Relaxed surfaces of CaY2Te3 (P-3m1)

Miller indices refer to the conventional cell with roughly a = 4.4 Å, c = 10.8 Å. A slab's termination, or an adsorbate's site, needn't be the most stable one. Unless it was free, the lattice is the bulk crystal's, which may come from another functional.

A (10-12) slab (5 Ca, 15 Te and 10 Y atoms), relaxed in r2SCAN+rVV10:
30
Lattice="4.3921 0 0 0 13.1245 0 0 0 27.8478" pbc="T T F"
Te 2.196 2.085 7.303
Te 2.196 6.369 7.547
Te 2.196 10.946 7.622
Ca 0 8.666 7.768
Y 0 4.122 7.921
Y 0 0.043 8.036
Y 2.196 2.076 10.476
Ca 2.196 6.49 10.76
Te 0 8.755 10.817
Y 2.196 11.015 10.799
Te 0 4.263 10.873
Te 0 13.114 10.967
Te 2.196 2.056 13.867
Ca 0 4.306 13.924
Y 0 8.788 13.896
Te 2.196 10.868 13.924
Te 2.196 6.555 13.98
Y 0 12.948 13.951
Te 0 8.622 16.881
Te 0 4.348 16.975
Y 2.196 10.721 17.049
Te 0 12.981 17.031
Ca 2.196 2.122 17.088
Y 2.196 6.536 17.372
Y 0 8.568 19.812
Y 0 4.489 19.927
Ca 0 13.07 20.08
Te 2.196 10.79 20.226
Te 2.196 2.242 20.3
Te 2.196 6.527 20.544

A (10-13) slab (10 Ca, 30 Te and 20 Y atoms), relaxed in r2SCAN+rVV10:
60
Lattice="8.7842 0 0 2.196 15.6394 0 0 0 28.3056" pbc="T T F"
Ca 8.783 0.584 7.844
Te 2.256 2.396 8.084
Te 6.529 2.401 8.088
Te 2.195 6.542 8.542
Te 6.589 6.554 8.58
Y 4.39 4.435 8.913
Y 8.786 4.418 8.909
Y 4.37 8.372 9.619
Y 8.806 8.369 9.617
Te 6.588 10.623 9.577
Te 2.196 10.671 9.571
Ca 4.44 12.76 10.379
Ca 8.737 12.76 10.377
Te 2.196 15.008 10.574
Te 6.589 15.057 10.555
Y 2.202 1.616 11.141
Y 6.584 1.616 11.147
Y 2.187 5.9 11.655
Y 6.599 5.883 11.677
Te 4.388 3.688 11.759
Te 8.789 3.683 11.758
Te 4.396 7.895 12.545
Te 8.781 7.905 12.546
Ca 2.198 10.112 12.7
Ca 6.587 10.118 12.717
Te 4.387 12.276 13.397
Te 8.789 12.274 13.393
Y 6.591 14.513 13.633
Y 2.193 14.534 13.653
Te 2.196 0.882 14.153
Te 6.588 0.882 14.153
Y 4.395 2.869 14.653
Y 8.781 2.89 14.672
Te 2.201 5.127 14.908
Te 6.583 5.129 14.913
Ca 4.39 7.291 15.605
Ca 8.786 7.284 15.589
Te 2.192 9.507 15.76
Te 6.591 9.498 15.759
Te 2.2 13.714 16.546
Te 6.583 13.72 16.548
Y 8.774 11.52 16.629
Y 4.401 11.502 16.65
Y 2.19 0.147 17.165
Y 6.593 0.147 17.158
Te 4.392 2.395 17.731
Te 8.784 2.345 17.75
Ca 2.149 4.642 17.927
Ca 6.636 4.643 17.928
Te 4.392 6.732 18.734
Te 8.785 6.779 18.729
Y 2.218 9.031 18.686
Y 6.566 9.034 18.688
Y 2.198 12.967 19.393
Y 6.586 12.985 19.397
Te 8.784 10.848 19.726
Te 4.393 10.86 19.763
Te 4.332 15.006 20.222
Te 8.844 15.001 20.218
Ca 4.393 1.179 20.462
